Relaxed structures: I4/mmm VNi3(001) on I41/a BaWO4(112)

5 cells of VNi3(001) on 1 of BaWO4(112), with [2-10] along [11-1]; the film is strained by +1.8% and −4.7% in the plane and +1.6% along its normal. The learned potential PET-MAD placed the film on the substrate, for up to three pairs of terminations. DFT then relaxed up to 6 Å on each side of the interface, with the rest of the substrate held and the rest of the film rigid, and the same atoms of each slab alone.

The interface (12 Ba, 60 Ni, 48 O, 20 V and 12 W atoms), relaxed in r2SCAN+rVV10:
152
Lattice="7.4277 0 0 0 7.9324 0 0 0 48" pbc="T T F"
O 0.768 6.299 7.052
O 4.788 6.53 7.847
O 2.677 0.56 8.072
O 5.346 1.484 8.389
W 4.262 0.067 8.676
Ba 4.354 4.049 8.722
W 0.541 5.858 8.699
Ba 0.523 1.808 8.791
O 6.94 4.368 8.758
O 2.139 5.38 9.374
O 7.337 7.299 9.59
O 2.757 2.469 10.33
O 4.187 7.617 10.432
O 6.998 2.504 11.194
O 4.807 4.383 11.365
O 0.027 5.342 11.867
W 2.684 2.002 12.049
Ba 2.673 5.97 12.026
W 6.388 3.934 12.065
Ba 6.376 7.89 12.064
O 1.617 0.581 12.197
O 4.275 1.574 12.735
O 2.043 3.406 12.946
O 4.874 6.358 13.682
O 6.298 3.557 13.803
O 1.701 6.51 14.54
O 6.897 0.409 14.75
O 2.138 1.423 15.231
W 1.074 0 15.419
Ba 4.788 1.983 15.419
Ba 1.074 3.966 15.419
W 4.788 5.949 15.419
O 3.724 4.526 15.607
O 6.393 5.54 16.089
O 4.161 7.372 16.299
O 6.992 2.392 17.036
O 0.989 7.523 17.156
O 3.819 2.543 17.893
O 1.587 4.375 18.104
O 4.256 5.389 18.585
Ba 3.192 0 18.773
W 6.906 1.983 18.773
W 3.192 3.966 18.773
Ba 6.906 5.949 18.773
O 5.842 0.56 18.961
O 1.083 1.574 19.442
O 6.279 3.406 19.653
O 1.682 6.358 20.389
O 3.106 3.557 20.51
O 5.937 6.51 21.246
O 3.737 0.52 21.427
O 6.375 1.468 22.04
W 5.316 0.024 22.082
Ba 1.565 1.985 22.103
W 1.549 5.921 22.12
Ba 5.328 4.016 22.202
O 0.493 4.484 22.196
O 3.161 5.512 22.773
O 0.911 7.336 22.992
O 5.13 7.54 23.785
O 2.283 1.95 24.539
O 6.107 3.626 24.794
O 1.072 5.22 25.05
Ba 7.02 0.591 25.429
Ba 3.503 6.268 25.462
W 7.205 4.446 25.95
W 2.814 2.042 26.279
O 6.181 5.97 26.377
O 1.964 0.192 26.502
O 4.484 1.277 26.451
O 0.696 2.803 26.489
O 3.32 3.832 26.521
V 6.229 6.006 28.302
V 1.82 7.698 28.305
V 4.813 1.154 28.379
V 0.365 2.835 28.388
V 3.306 4.3 28.367
Ni 1.083 5.228 28.536
Ni 7.01 0.421 28.624
Ni 5.57 3.587 28.569
Ni 3.988 6.724 28.622
Ni 2.55 2.004 28.699
Ni 3.298 0.409 30.297
Ni 6.273 2.009 30.281
Ni 4.07 2.808 30.31
Ni 1.816 3.615 30.29
Ni 7.021 4.405 30.308
Ni 4.787 5.166 30.264
Ni 2.537 5.965 30.32
Ni 0.319 6.765 30.268
Ni 5.517 7.539 30.313
Ni 1.055 1.21 30.352
V 7.005 0.415 32.105
Ni 4.785 1.21 32.08
V 2.559 2.01 32.101
Ni 0.329 2.808 32.086
V 5.535 3.594 32.105
Ni 3.304 4.388 32.075
V 1.066 5.185 32.106
Ni 6.266 5.97 32.076
V 4.036 6.757 32.102
Ni 1.806 7.553 32.076
Ni 3.297 0.419 33.907
Ni 1.069 1.213 33.892
Ni 6.269 2.006 33.907
Ni 4.04 2.799 33.892
Ni 1.812 3.592 33.907
Ni 7.011 4.386 33.892
Ni 4.783 5.179 33.907
Ni 2.555 5.972 33.892
Ni 0.326 6.765 33.907
Ni 5.526 7.559 33.892
Ni 7.012 0.419 35.706
V 4.784 1.212 35.705
Ni 2.556 2.006 35.706
V 0.328 2.799 35.705
Ni 5.527 3.592 35.706
V 3.299 4.385 35.705
Ni 1.07 5.179 35.706
V 6.27 5.971 35.705
Ni 4.041 6.765 35.706
V 1.813 7.558 35.705
Ni 3.299 0.419 37.482
Ni 1.07 1.212 37.494
Ni 6.27 2.006 37.482
Ni 4.041 2.799 37.494
Ni 1.813 3.592 37.482
Ni 7.013 4.385 37.494
Ni 4.784 5.179 37.482
Ni 2.556 5.971 37.494
Ni 0.328 6.765 37.482
Ni 5.527 7.558 37.494
V 7.014 0.42 39.304
Ni 4.784 1.213 39.295
V 2.557 2.007 39.304
Ni 0.328 2.799 39.295
V 5.528 3.593 39.304
Ni 3.299 4.386 39.295
V 1.071 5.18 39.304
Ni 6.27 5.972 39.295
V 4.043 6.766 39.304
Ni 1.813 7.559 39.295
Ni 3.301 0.418 40.993
Ni 1.073 1.212 40.98
Ni 6.272 2.004 40.993
Ni 4.044 2.799 40.98
Ni 1.816 3.591 40.993
Ni 7.015 4.385 40.98
Ni 4.787 5.177 40.993
Ni 2.558 5.972 40.98
Ni 0.33 6.764 40.993
Ni 5.529 7.558 40.98

The strained slab of I4/mmm VNi3(001) alone (60 Ni and 20 V atoms), relaxed in r2SCAN+rVV10:
80
Lattice="7.4277 0 0 0 7.9324 0 0 0 25.6" pbc="T T F"
V 4.771 1.199 6.509
V 0.314 2.786 6.509
V 3.285 4.372 6.509
V 6.256 5.959 6.508
V 1.8 7.545 6.509
Ni 6.999 0.408 6.622
Ni 2.543 1.994 6.622
Ni 5.513 3.58 6.622
Ni 1.057 5.167 6.622
Ni 4.028 6.753 6.622
Ni 3.285 0.407 8.322
Ni 6.256 1.994 8.322
Ni 1.8 3.58 8.322
Ni 4.771 5.166 8.322
Ni 0.314 6.753 8.322
Ni 1.057 1.2 8.357
Ni 4.028 2.787 8.357
Ni 6.999 4.373 8.357
Ni 2.542 5.96 8.357
Ni 5.513 7.546 8.357
Ni 4.771 1.2 10.138
Ni 0.314 2.787 10.138
Ni 3.285 4.373 10.138
Ni 6.256 5.96 10.138
Ni 1.799 7.546 10.138
V 6.999 0.407 10.17
V 2.542 1.993 10.17
V 5.513 3.58 10.17
V 1.057 5.166 10.17
V 4.028 6.753 10.17
Ni 1.057 1.2 11.947
Ni 4.028 2.787 11.947
Ni 6.999 4.373 11.947
Ni 2.542 5.96 11.947
Ni 5.513 7.546 11.947
Ni 3.285 0.407 11.961
Ni 6.256 1.994 11.961
Ni 1.799 3.58 11.961
Ni 4.77 5.166 11.961
Ni 0.314 6.753 11.961
Ni 7 0.407 13.76
V 4.772 1.2 13.76
Ni 2.543 1.993 13.76
V 0.315 2.786 13.76
Ni 5.514 3.58 13.76
V 3.286 4.373 13.76
Ni 1.058 5.166 13.76
V 6.257 5.959 13.76
Ni 4.029 6.753 13.76
V 1.8 7.546 13.76
Ni 3.286 0.407 15.536
Ni 1.058 1.2 15.549
Ni 6.257 1.993 15.536
Ni 4.029 2.786 15.549
Ni 1.8 3.58 15.536
Ni 7 4.372 15.549
Ni 4.771 5.166 15.536
Ni 2.543 5.959 15.549
Ni 0.315 6.753 15.536
Ni 5.514 7.545 15.549
Ni 4.772 1.201 17.35
Ni 0.315 2.787 17.35
Ni 3.286 4.373 17.35
Ni 6.257 5.96 17.35
Ni 1.801 7.546 17.35
V 7.001 0.408 17.359
V 2.544 1.994 17.359
V 5.515 3.581 17.359
V 1.059 5.167 17.359
V 4.03 6.754 17.359
Ni 3.289 0.405 19.047
Ni 1.06 1.2 19.034
Ni 6.26 1.992 19.047
Ni 4.031 2.786 19.034
Ni 1.803 3.578 19.047
Ni 7.002 4.373 19.034
Ni 4.774 5.165 19.047
Ni 2.545 5.959 19.034
Ni 0.318 6.751 19.047
Ni 5.516 7.546 19.034

The interface (12 Ba, 60 Ni, 48 O, 20 V and 12 W atoms), relaxed in r2SCAN+rVV10:
152
Lattice="7.4277 0 0 0 7.9324 0 0 0 48" pbc="T T F"
O 0.768 6.299 7.03
O 4.788 6.53 7.825
O 2.677 0.56 8.05
O 5.346 1.484 8.367
W 4.262 0.067 8.653
Ba 4.354 4.049 8.7
O 6.94 4.368 8.736
W 0.541 5.858 8.677
Ba 0.523 1.808 8.769
O 2.139 5.38 9.352
O 7.337 7.299 9.568
O 2.757 2.469 10.307
O 4.187 7.617 10.409
O 6.998 2.504 11.171
O 4.807 4.383 11.342
O 0.027 5.342 11.845
W 2.684 2.002 12.027
W 6.388 3.934 12.043
Ba 2.673 5.97 12.003
Ba 6.376 7.89 12.041
O 1.617 0.581 12.175
O 4.275 1.574 12.713
O 2.043 3.406 12.924
O 4.874 6.358 13.66
O 6.298 3.557 13.781
O 1.701 6.51 14.517
O 6.897 0.409 14.728
O 2.138 1.423 15.209
W 1.074 0 15.397
Ba 4.788 1.983 15.397
Ba 1.074 3.966 15.397
W 4.788 5.949 15.397
O 3.724 4.526 15.585
O 6.393 5.54 16.066
O 4.161 7.372 16.277
O 6.992 2.392 17.014
O 0.989 7.523 17.134
O 3.819 2.543 17.871
O 1.587 4.375 18.081
O 4.256 5.389 18.563
Ba 3.192 0 18.751
W 6.906 1.983 18.751
W 3.192 3.966 18.751
Ba 6.906 5.949 18.751
O 5.842 0.56 18.939
O 1.083 1.574 19.42
O 6.279 3.406 19.63
O 1.682 6.358 20.367
O 3.106 3.557 20.488
O 5.937 6.51 21.224
O 3.722 0.414 21.463
O 6.37 1.42 21.899
Ba 1.618 1.98 22.071
Ba 5.293 3.963 22.093
W 1.592 5.978 22.11
W 5.325 7.927 22.121
O 0.533 4.552 22.322
O 3.202 5.585 22.77
O 0.951 7.415 22.946
O 3.813 2.449 23.85
O 5.25 7.547 23.865
O 0.57 2.538 24.404
O 5.867 4.537 24.699
O 1.13 5.477 25.095
W 0.068 4.04 25.232
Ba 0.003 0.097 25.462
Ba 3.688 5.913 25.491
O 2.668 0.498 25.593
W 3.67 1.974 25.562
O 5.303 1.621 26.24
O 2.829 3.367 26.352
O 7.367 3.564 26.94
Ni 5.395 1.547 28.274
Ni 2.532 3.136 28.334
Ni 0.234 2.34 28.444
Ni 6.908 4.77 28.411
Ni 3.183 0.708 28.467
Ni 4.708 3.965 28.531
Ni 1.756 5.548 28.517
Ni 3.982 6.311 28.51
Ni 6.178 7.11 28.475
Ni 0.973 7.871 28.501
Ni 6.892 0.821 30.092
Ni 3.97 2.323 30.11
Ni 1.008 3.924 30.125
V 1.736 1.573 30.158
V 6.189 3.139 30.202
V 3.22 4.712 30.205
Ni 5.48 5.516 30.154
V 0.249 6.326 30.192
Ni 2.487 7.108 30.166
V 4.706 7.919 30.18
Ni 3.224 0.763 31.977
Ni 5.452 1.56 31.987
Ni 0.256 2.35 31.973
Ni 2.484 3.139 31.983
Ni 4.713 3.932 31.976
Ni 6.944 4.727 31.992
Ni 1.738 5.528 31.977
Ni 3.973 6.313 31.989
Ni 6.196 7.12 31.969
Ni 0.991 7.917 31.981
V 6.938 0.765 33.778
Ni 1.738 1.558 33.779
V 3.967 2.352 33.778
Ni 6.195 3.145 33.779
V 0.996 3.938 33.778
Ni 3.224 4.731 33.779
V 5.452 5.525 33.778
Ni 0.253 6.317 33.779
V 2.481 7.111 33.778
Ni 4.709 7.904 33.779
Ni 3.223 0.765 35.592
Ni 5.451 1.558 35.577
Ni 0.252 2.351 35.592
Ni 2.48 3.144 35.577
Ni 4.708 3.938 35.592
Ni 6.937 4.731 35.577
Ni 1.737 5.524 35.592
Ni 3.966 6.317 35.577
Ni 6.194 7.111 35.592
Ni 0.995 7.904 35.577
Ni 6.939 0.763 37.379
V 1.737 1.559 37.369
Ni 3.968 2.349 37.379
V 6.194 3.145 37.369
Ni 0.997 3.936 37.379
V 3.223 4.731 37.369
Ni 5.453 5.522 37.379
V 0.252 6.318 37.369
Ni 2.482 7.109 37.379
V 4.708 7.904 37.369
Ni 3.224 0.765 39.177
Ni 5.453 1.558 39.196
Ni 0.253 2.351 39.177
Ni 2.482 3.145 39.196
Ni 4.71 3.938 39.177
Ni 6.938 4.731 39.196
Ni 1.739 5.524 39.177
Ni 3.967 6.318 39.196
Ni 6.196 7.111 39.177
Ni 0.996 7.904 39.196
Ni 1.74 1.557 40.924
Ni 6.197 3.143 40.924
Ni 3.226 4.73 40.924
Ni 0.255 6.316 40.924
Ni 4.711 7.903 40.924
V 6.94 0.764 40.986
V 3.969 2.35 40.986
V 0.998 3.937 40.986
V 5.454 5.523 40.986
V 2.483 7.11 40.986

The strained slab of I4/mmm VNi3(001) alone (60 Ni and 20 V atoms), relaxed in r2SCAN+rVV10:
80
Lattice="7.4277 0 0 0 7.9324 0 0 0 25.6" pbc="T T F"
Ni 3.216 0.762 6.548
Ni 5.445 1.556 6.528
Ni 0.245 2.349 6.548
Ni 2.474 3.142 6.528
Ni 4.702 3.935 6.548
Ni 6.93 4.728 6.528
Ni 1.731 5.522 6.548
Ni 3.959 6.315 6.528
Ni 6.188 7.108 6.548
Ni 0.988 7.901 6.528
Ni 6.93 0.762 8.196
V 1.731 1.555 8.248
Ni 3.959 2.349 8.196
V 6.187 3.142 8.248
Ni 0.988 3.935 8.196
V 3.216 4.728 8.248
Ni 5.445 5.522 8.196
V 0.245 6.315 8.248
Ni 2.474 7.108 8.196
V 4.702 7.901 8.248
Ni 3.216 0.762 10.037
Ni 0.245 2.349 10.037
Ni 4.702 3.935 10.037
Ni 1.731 5.522 10.037
Ni 6.187 7.108 10.037
Ni 5.445 1.555 10.053
Ni 2.474 3.142 10.053
Ni 6.93 4.728 10.053
Ni 3.959 6.315 10.053
Ni 0.988 7.901 10.053
V 6.93 0.762 11.839
Ni 1.731 1.555 11.84
V 3.959 2.349 11.839
Ni 6.187 3.142 11.84
V 0.988 3.935 11.839
Ni 3.216 4.728 11.84
V 5.445 5.522 11.839
Ni 0.245 6.315 11.84
V 2.474 7.108 11.839
Ni 4.702 7.901 11.84
Ni 5.443 1.555 13.638
Ni 2.472 3.141 13.638
Ni 6.929 4.728 13.638
Ni 3.958 6.314 13.638
Ni 0.987 7.901 13.638
Ni 3.215 0.762 13.653
Ni 0.244 2.348 13.653
Ni 4.701 3.935 13.653
Ni 1.73 5.521 13.653
Ni 6.186 7.108 13.653
Ni 6.931 0.76 15.44
V 1.73 1.556 15.43
Ni 3.96 2.346 15.44
V 6.186 3.142 15.43
Ni 0.989 3.933 15.44
V 3.215 4.729 15.43
Ni 5.446 5.519 15.44
V 0.244 6.315 15.43
Ni 2.475 7.106 15.44
V 4.701 7.901 15.43
Ni 3.217 0.762 17.238
Ni 0.245 2.348 17.238
Ni 4.702 3.935 17.238
Ni 1.731 5.521 17.238
Ni 6.188 7.108 17.238
Ni 5.445 1.555 17.257
Ni 2.474 3.142 17.257
Ni 6.931 4.728 17.257
Ni 3.959 6.315 17.257
Ni 0.988 7.901 17.257
V 6.932 0.761 19.047
Ni 1.732 1.554 18.985
V 3.961 2.347 19.047
Ni 6.189 3.14 18.985
V 0.99 3.934 19.047
Ni 3.218 4.727 18.985
V 5.447 5.52 19.047
Ni 0.247 6.313 18.985
V 2.475 7.107 19.047
Ni 4.704 7.9 18.985
